Relaxed crystal structures

KMnP (P63/mmc), relaxed in r2SCAN:
{"group": "P6_3/mmc", "cell": {"a": 4.195, "c": 10.153}, "sites": [["K", "2a", 0, 0, 0], ["Mn", "2c", "1/3", "2/3", 0.25], ["P", "2d", "1/3", "2/3", 0.75]]}

LiMnP (R-3m), relaxed in r2SCAN:
{"group": "R-3m", "cell": {"a": 4.076, "c": 20.411}, "sites": [["Li", "6c", 0, 0, 0.1276], ["Mn", "6c", 0, 0, 0.3758], ["P", "6c", 0, 0, 0.2548]]}

MnCuP (R-3m), relaxed in r2SCAN:
{"group": "R-3m", "cell": {"a": 3.963, "c": 19.33}, "sites": [["Cu", "6c", 0, 0, 0.1269], ["Mn", "6c", 0, 0, 0.3774], ["P", "6c", 0, 0, 0.2498]]}

NaMnP (R-3m), relaxed in r2SCAN:
{"group": "R-3m", "cell": {"a": 4.271, "c": 22.567}, "sites": [["Na", "6c", 0, 0, 0.1267], ["Mn", "6c", 0, 0, 0.3702], ["P", "6c", 0, 0, 0.264]]}

MnCuP (P-62m), relaxed in r2SCAN:
{"group": "P-62m", "cell": {"a": 6.173, "c": 3.677}, "sites": [["Mn", "3g", 0.5983, 0, 0.5], ["Cu", "3f", 0.2549, 0, 0], ["P", "2c", "1/3", "2/3", 0], ["P", "1b", 0, 0, 0.5]]}

LiMnP (P-62m), relaxed in r2SCAN:
{"group": "P-62m", "cell": {"a": 6.329, "c": 3.7}, "sites": [["Mn", "3g", 0.5968, 0, 0.5], ["Li", "3f", 0.2461, 0, 0], ["P", "2c", "1/3", "2/3", 0], ["P", "1b", 0, 0, 0.5]]}

LiMnP (Pnma), relaxed in r2SCAN:
{"group": "Pnma", "cell": {"a": 8.155, "b": 4.082, "c": 5.846}, "sites": [["Mn", "4c", 0.129, 0.25, -0.012], ["Li", "4c", 0.1149, 0.25, 0.4871], ["P", "4c", 0.3707, 0.25, 0.7273]]}

CrRuP (P-62m), relaxed in r2SCAN:
{"group": "P-62m", "cell": {"a": 6.166, "c": 3.62}, "sites": [["Cr", "3g", 0.5956, 0, 0.5], ["Ru", "3f", 0.2583, 0, 0], ["P", "2c", "1/3", "2/3", 0], ["P", "1b", 0, 0, 0.5]]}

MgCrP (R-3m), relaxed in r2SCAN:
{"group": "R-3m", "cell": {"a": 4.273, "c": 20.329}, "sites": [["Mg", "6c", 0, 0, 0.1202], ["Cr", "6c", 0, 0, 0.3706], ["P", "6c", 0, 0, 0.25]]}

LiMnP (R-3m), relaxed in r2SCANh:
{"group": "R-3m", "cell": {"a": 4.121, "c": 20.509}, "sites": [["Li", "6c", 0, 0, 0.1279], ["Mn", "6c", 0, 0, 0.3763], ["P", "6c", 0, 0, 0.2538]]}

LiMnP (Pbam), relaxed in r2SCAN:
{"group": "Pbam", "cell": {"a": 11.654, "b": 8.214, "c": 4.096}, "sites": [["Mn", "4g", 0.1244, -0.003, 0], ["Mn", "4h", 0.1325, 0.2477, 0.5], ["Li", "4g", 0.1236, 0.5059, 0], ["Li", "4h", 0.1189, 0.742, 0.5], ["P", "4g", 0.0107, 0.2404, 0], ["P", "4h", 0.2443, -0.0062, 0.5]]}
